Relaxed point defects in CaSrSi (P4/nmm)

Each is one defect in a periodic cell, named by the atoms that it adds and removes. Nearby atoms may have rearranged, and its site needn't be the most stable one. Unless it was free, the lattice is the bulk crystal's, which may come from another functional.

Sr in place of one Si atom (Ca16Si15Sr17, charge +2), relaxed in r2SCAN+rVV10:
48
Lattice="0 9.8079 -7.7225 9.8079 0 -7.7225 -9.8079 0 -7.7225" pbc="T T T"
Sr -1.884 7.845 -20.043
Sr 1.179 6.202 -18.32
Si -1.233 3.882 -17.35
Si -5.936 8.572 -17.348
Si -1.052 8.762 -17.262
Si 3.754 8.673 -17.135
Ca 1.155 3.627 -15.508
Ca 3.644 6.102 -15.543
Ca -1.192 6.231 -15.536
Ca -3.587 8.618 -15.525
Ca -3.552 3.696 -15.418
Ca -6.12 6.255 -15.406
Ca 1.291 8.615 -15.436
Ca 6.196 8.589 -15.398
Si -3.161 1.237 -13.689
Si 5.966 5.964 -13.665
Si 1.216 6.09 -13.733
Si -3.624 6.193 -13.658
Si -8.59 6.64 -13.683
Sr 0.284 0.328 -13.068
Sr 3.649 3.64 -12.685
Sr -1.361 3.92 -12.567
Sr 3.517 8.323 -12.623
Sr -5.919 8.458 -12.572
Sr -1.163 8.632 -12.648
Sr -5.881 3.896 -12.545
Sr -3.574 1.146 -10.604
Sr 5.833 1.161 -10.618
Sr 1.178 5.824 -10.618
Sr -3.581 6.253 -10.483
Sr 5.823 5.84 -10.443
Sr 1.49 1.509 -10.002
Si -1.341 8.472 -9.627
Si -6.168 3.657 -9.51
Si -1.136 3.742 -9.415
Si 3.702 3.708 -9.318
Ca 8.542 1.251 -8.33
Ca 1.243 8.542 -8.318
Ca -6.186 1.16 -7.803
Ca -3.713 3.644 -7.835
Ca -1.199 1.291 -7.7
Ca -1.225 6.185 -7.7
Ca 3.879 1.269 -7.435
Ca 1.264 3.883 -7.419
Si -3.737 1.221 -6.011
Si 1.29 1.288 -6.031
Sr -1.503 3.521 -4.901
Sr 1.443 1.451 -2.987

Sr in place of one Si atom (Ca16Si15Sr17, charge +4), relaxed in r2SCAN+rVV10:
48
Lattice="0 9.8079 -7.7225 9.8079 0 -7.7225 -9.8079 0 -7.7225" pbc="T T T"
Sr -1.902 7.744 -20.033
Sr 1.219 6.248 -18.33
Si -1.251 3.86 -17.338
Si -5.985 8.56 -17.32
Si -1.034 8.774 -17.299
Si 3.737 8.692 -17.163
Ca 1.161 3.704 -15.579
Ca 3.654 6.107 -15.558
Ca -1.207 6.244 -15.569
Ca -3.586 8.61 -15.557
Ca -3.557 3.689 -15.412
Ca -6.129 6.244 -15.412
Ca 1.292 8.578 -15.408
Ca 6.199 8.575 -15.416
Si -3.111 1.186 -13.691
Si 5.953 5.942 -13.683
Si 1.217 6.043 -13.718
Si -3.651 6.178 -13.678
Si -8.643 6.633 -13.681
Sr 0.123 0.343 -12.81
Sr 3.69 3.687 -12.721
Sr -1.173 8.636 -12.654
Sr -1.379 4.026 -12.597
Sr 3.555 8.31 -12.611
Sr -5.879 8.461 -12.612
Sr -5.922 3.902 -12.547
Sr -3.549 1.184 -10.629
Sr 5.868 1.178 -10.599
Sr 1.195 5.879 -10.587
Sr -3.603 6.263 -10.502
Sr 5.807 5.82 -10.438
Sr 1.519 1.483 -9.856
Si -1.303 8.495 -9.62
Si -6.168 3.653 -9.533
Si -1.1 3.701 -9.46
Si 3.7 3.69 -9.348
Ca 8.543 1.262 -8.28
Ca 1.241 8.549 -8.214
Ca -6.113 1.177 -7.859
Ca -3.698 3.647 -7.856
Ca -1.224 1.282 -7.685
Ca -1.232 6.16 -7.737
Ca 3.909 1.246 -7.411
Ca 1.25 3.884 -7.419
Si 1.296 1.278 -6.075
Si -3.771 1.224 -6.002
Sr -1.488 3.546 -4.897
Sr 1.453 1.43 -3.064

Sr in place of one Si atom (Ca16Si15Sr17, charge +3, atomic moments summing to 0.2 μB), relaxed in r2SCAN+rVV10:
48
Lattice="0 9.8079 -7.7225 9.8079 0 -7.7225 -9.8079 0 -7.7225" pbc="T T T"
Sr -1.816 7.731 -20.042
Sr 1.224 6.207 -18.319
Si -1.249 3.886 -17.357
Si -5.979 8.561 -17.33
Si -1.05 8.76 -17.283
Si 3.754 8.679 -17.14
Ca -1.199 6.242 -15.56
Ca 1.149 3.656 -15.547
Ca 3.649 6.102 -15.54
Ca -3.598 8.618 -15.541
Ca -3.546 3.701 -15.415
Ca -6.125 6.25 -15.407
Ca 1.292 8.594 -15.424
Ca 6.207 8.581 -15.393
Si -3.12 1.223 -13.703
Si 5.965 5.949 -13.673
Si 1.217 6.062 -13.725
Si -3.643 6.196 -13.671
Si -8.626 6.61 -13.686
Sr 0.163 0.424 -12.902
Sr 3.651 3.647 -12.687
Sr -1.372 4.02 -12.571
Sr 3.545 8.313 -12.618
Sr -5.929 8.487 -12.596
Sr -1.181 8.629 -12.64
Sr -5.898 3.897 -12.549
Sr -3.553 1.148 -10.627
Sr 5.851 1.17 -10.611
Sr 1.195 5.874 -10.594
Sr 5.807 5.832 -10.451
Sr -3.626 6.274 -10.5
Sr 1.526 1.493 -9.926
Si -1.327 8.469 -9.621
Si -6.168 3.666 -9.526
Si -1.111 3.706 -9.441
Si 3.708 3.701 -9.324
Ca 8.553 1.262 -8.331
Ca 1.229 8.567 -8.233
Ca -6.162 1.174 -7.836
Ca -3.706 3.64 -7.85
Ca -1.211 1.279 -7.697
Ca -1.232 6.153 -7.739
Ca 3.901 1.254 -7.422
Ca 1.257 3.872 -7.426
Si 1.296 1.276 -6.055
Si -3.763 1.225 -6.011
Sr -1.488 3.524 -4.909
Sr 1.459 1.424 -3.018

Ca in place of one Si atom (Ca17Si15Sr16, charge +2, atomic moments summing to 0.4 μB), relaxed in r2SCAN+rVV10:
48
Lattice="0 9.8079 -7.7225 9.8079 0 -7.7225 -9.8079 0 -7.7225" pbc="T T T"
Sr -1.803 7.979 -20.116
Sr 1.165 6.197 -18.321
Si -1.224 3.868 -17.339
Si -5.931 8.574 -17.334
Si -1.099 8.714 -17.219
Si 3.73 8.669 -17.149
Ca 1.145 3.648 -15.478
Ca 3.647 6.108 -15.529
Ca -1.195 6.206 -15.497
Ca -3.602 8.615 -15.478
Ca -3.559 3.691 -15.442
Ca -6.125 6.252 -15.419
Ca 1.289 8.594 -15.423
Ca 6.165 8.578 -15.404
Si -3.213 1.202 -13.685
Si 5.997 5.996 -13.659
Si 1.238 6.09 -13.707
Si -3.653 6.154 -13.662
Si -8.63 6.646 -13.694
Ca 0.477 0.444 -13.211
Sr 3.678 3.651 -12.673
Sr -1.363 3.859 -12.579
Sr 3.558 8.346 -12.623
Sr -5.957 8.451 -12.581
Sr -1.131 8.643 -12.635
Sr -5.861 3.863 -12.543
Sr -3.572 1.124 -10.583
Sr 5.851 1.146 -10.613
Sr 1.176 5.816 -10.616
Sr 5.884 5.907 -10.457
Sr -3.587 6.243 -10.498
Sr 1.434 1.455 -10.033
Si -1.349 8.486 -9.616
Si -6.174 3.655 -9.504
Si -1.129 3.726 -9.42
Si 3.687 3.702 -9.361
Ca 8.53 1.262 -8.267
Ca 1.254 8.536 -8.308
Ca -6.162 1.148 -7.783
Ca -3.706 3.652 -7.83
Ca -1.213 1.29 -7.682
Ca -1.237 6.174 -7.706
Ca 3.854 1.25 -7.47
Ca 1.249 3.866 -7.433
Si -3.734 1.253 -5.989
Si 1.285 1.277 -6.034
Sr -1.506 3.578 -4.903
Sr 1.428 1.484 -2.997

Ca in place of one Si atom (Ca17Si15Sr16, charge +4), loosely relaxed in r2SCAN+rVV10:
48
Lattice="0 9.8079 -7.7225 9.8079 0 -7.7225 -9.8079 0 -7.7225" pbc="T T T"
Sr -1.466 8.332 -20.333
Sr 1.228 6.375 -18.329
Si -1.291 3.738 -17.294
Si -6.068 8.516 -17.293
Si -1.169 8.638 -17.187
Si 3.634 8.623 -17.182
Ca 1.219 3.772 -15.786
Ca -1.229 6.128 -15.498
Ca 3.683 6.127 -15.487
Ca -3.681 8.578 -15.495
Ca 6.135 8.581 -15.488
Ca 1.23 8.468 -15.276
Si 1.224 5.891 -13.707
Si -3.679 6.128 -13.675
Si 6.135 6.135 -13.663
Ca 1.245 1.261 -13.092
Sr -6.052 3.744 -12.593
Sr -1.485 3.937 -12.611
Sr 3.947 3.945 -12.6
Sr -5.87 8.32 -12.612
Sr -1.306 8.504 -12.591
Sr 3.763 8.513 -12.589
Sr -3.416 1.224 -10.61
Sr 5.879 1.23 -10.612
Sr 1.232 5.882 -10.608
Sr -3.684 6.135 -10.494
Sr 6.133 6.131 -10.498
Sr 1.219 1.219 -9.799
Si -6.078 3.731 -9.561
Si -1.274 8.535 -9.559
Si -1.181 3.632 -9.461
Si 3.615 3.618 -9.469
Ca -6.036 1.219 -8.064
Ca 1.234 8.493 -8.051
Ca 8.491 1.235 -8.049
Ca -3.681 3.681 -7.765
Ca 6.127 3.68 -7.78
Ca -1.227 6.134 -7.769
Ca 3.681 6.127 -7.778
Ca -1.337 1.231 -7.555
Ca 3.785 1.221 -7.564
Ca 1.221 3.786 -7.56
Si 1.226 1.224 -6.057
Si -3.912 1.224 -5.986
Si 6.353 1.232 -5.985
Si 1.23 6.358 -5.984
Sr -1.306 3.764 -4.867
Sr 1.219 1.221 -3.009

Ca in place of one Si atom (Ca17Si15Sr16, charge +3, atomic moments summing to 0.2 μB), relaxed in r2SCAN+rVV10:
48
Lattice="0 9.8079 -7.7225 9.8079 0 -7.7225 -9.8079 0 -7.7225" pbc="T T T"
Sr -1.836 7.944 -20.089
Sr 1.174 6.218 -18.331
Si -1.219 3.866 -17.335
Si -5.934 8.579 -17.33
Si -1.082 8.732 -17.232
Si 3.726 8.672 -17.137
Ca 1.166 3.661 -15.523
Ca 3.652 6.105 -15.531
Ca -1.198 6.214 -15.511
Ca -3.594 8.611 -15.492
Ca -3.561 3.694 -15.446
Ca -6.121 6.25 -15.424
Ca 1.283 8.585 -15.412
Ca 6.174 8.577 -15.405
Si -3.137 1.213 -13.699
Si 5.993 5.993 -13.652
Si 1.227 6.051 -13.706
Si -3.648 6.159 -13.658
Si -8.619 6.708 -13.705
Ca 0.391 0.37 -13.16
Sr 3.705 3.682 -12.668
Sr -1.381 3.903 -12.561
Sr 3.529 8.33 -12.609
Sr -5.914 8.433 -12.569
Sr -1.146 8.63 -12.634
Sr -5.859 3.869 -12.549
Sr -3.556 1.136 -10.597
Sr 5.848 1.135 -10.605
Sr 1.168 5.817 -10.601
Sr -3.59 6.241 -10.478
Sr 5.877 5.902 -10.44
Sr 1.429 1.45 -9.986
Si -1.358 8.474 -9.626
Si -6.162 3.665 -9.518
Si -1.127 3.721 -9.408
Si 3.686 3.698 -9.355
Ca 8.537 1.247 -8.311
Ca 1.24 8.545 -8.341
Ca -6.151 1.169 -7.825
Ca -3.708 3.657 -7.83
Ca -1.222 1.284 -7.67
Ca -1.236 6.182 -7.705
Ca 3.865 1.256 -7.455
Ca 1.254 3.873 -7.42
Si -3.771 1.239 -5.99
Si 1.286 1.276 -6.047
Sr -1.52 3.552 -4.892
Sr 1.448 1.5 -3.032

One Ca vacancy (Ca37Si38Sr38, charge -2), relaxed in r2SCAN+rVV10:
113
Lattice="-9.8079 9.8079 -7.7225 0 -14.7118 -7.7225 -4.9039 -4.9039 15.4449" pbc="T T T"
Sr -8.653 -3.669 -10.472
Si -11.043 -6.123 -9.48
Si -6.121 -6.137 -9.494
Ca -1.217 -13.486 -7.715
Ca -3.673 -11.037 -7.723
Ca -6.122 -8.584 -7.728
Ca -8.576 -6.135 -7.727
Ca -3.672 -6.145 -7.692
Ca -11.055 -3.659 -7.731
Ca -6.126 -3.685 -7.728
Ca -8.578 -1.217 -7.712
Ca -11.024 1.236 -7.738
Ca -8.575 3.682 -7.74
Si -8.574 -8.585 -5.958
Si -8.585 -3.675 -5.975
Si -8.576 1.234 -5.954
Si -8.562 6.162 -5.986
Si -3.671 -8.595 -5.95
Si -3.682 -3.681 -5.95
Sr -11.047 -6.054 -4.981
Sr -1.177 -11.061 -4.914
Sr -6.181 -10.99 -4.88
Sr -6.179 -6.186 -4.865
Sr -11.055 -1.22 -4.902
Sr -6.136 -1.248 -4.885
Sr -11.033 3.695 -4.91
Sr -6.124 3.708 -4.917
Sr -8.527 6.192 -2.864
Sr -3.707 -13.469 -2.841
Sr -13.201 -8.575 -2.789
Sr -8.863 -8.583 -2.787
Sr -3.687 -8.589 -2.819
Sr -8.618 -3.734 -2.817
Sr -3.662 -3.685 -2.823
Sr -8.582 1.22 -2.832
Sr -3.658 1.228 -2.81
Si -11.036 -6.013 -1.918
Si -6.175 -11.008 -1.752
Si -1.233 -11.02 -1.763
Si -1.23 -6.112 -1.766
Si -11.037 -1.209 -1.78
Si -6.13 -1.232 -1.766
Si -11.04 3.691 -1.778
Si -6.123 3.685 -1.785
Si -6.17 -6.146 -1.746
Si -1.192 -1.205 -1.744
Ca -3.699 -15.926 -0.016
Ca -6.174 -13.446 -0.001
Ca -3.695 -11.019 -0.002
Ca -8.727 -10.886 -0.001
Ca -6.141 -8.577 0.007
Ca -13.34 -6.278 -0.001
Ca -8.728 -6.275 -0.003
Ca -3.681 -6.127 -0.002
Ca -11.035 -3.692 -0.011
Ca -6.165 -3.713 -0.007
Ca -1.192 -3.639 -0.001
Ca -13.479 -1.24 -0.004
Ca -8.589 -1.237 -0.015
Ca -3.68 -1.229 0.002
Ca -11.035 1.222 -0.036
Ca -6.138 1.23 -0.007
Ca -8.578 3.69 -0.033
Ca -11.035 6.137 -0.003
Si -8.606 -13.447 1.743
Si -13.467 -3.721 1.744
Si -8.6 -3.715 1.74
Si -8.59 1.222 1.742
Si -3.697 -13.472 1.751
Si -3.648 -8.576 1.761
Si -3.679 -3.68 1.752
Si -13.469 1.216 1.759
Si -3.707 1.224 1.759
Si -13.6 -8.585 1.913
Si -8.462 -8.58 1.915
Sr -11.031 3.598 2.741
Sr -6.089 -15.968 2.849
Sr -6.176 -11.016 2.814
Sr -11.029 -10.748 2.781
Sr -11.029 -6.418 2.786
Sr -6.183 -6.153 2.805
Sr -11.033 -1.223 2.815
Sr -6.154 -1.232 2.813
Sr -1.185 -1.184 2.806
Sr -3.659 -13.529 4.905
Sr -8.612 -13.435 4.872
Sr -3.698 -8.587 4.889
Sr -13.407 -3.731 4.869
Sr -8.648 -3.726 4.869
Sr -3.677 -3.666 4.876
Sr -13.46 1.281 4.91
Sr -8.609 1.279 4.905
Sr -8.498 -8.587 4.983
Si -11.036 3.565 5.805
Si -6.139 -1.209 5.943
Si -6.091 -15.96 5.976
Si -6.128 -11.038 5.976
Si -11.025 -6.127 5.962
Si -6.132 -6.134 5.965
Si -11.029 -1.258 5.95
Ca -6.098 -13.526 7.712
Ca -3.684 -6.124 7.709
Ca -11.023 -3.68 7.741
Ca -6.135 -3.67 7.7
Ca -8.58 -1.218 7.717
Ca -11.033 1.236 7.706
Ca -13.342 3.823 7.72
Ca -6.117 -8.584 7.763
Ca -8.573 -6.125 7.754
Si -8.568 -3.665 9.503
Si -3.687 -3.671 9.484
Sr -6.097 -11.067 10.556
Sr -6.069 -6.058 10.58
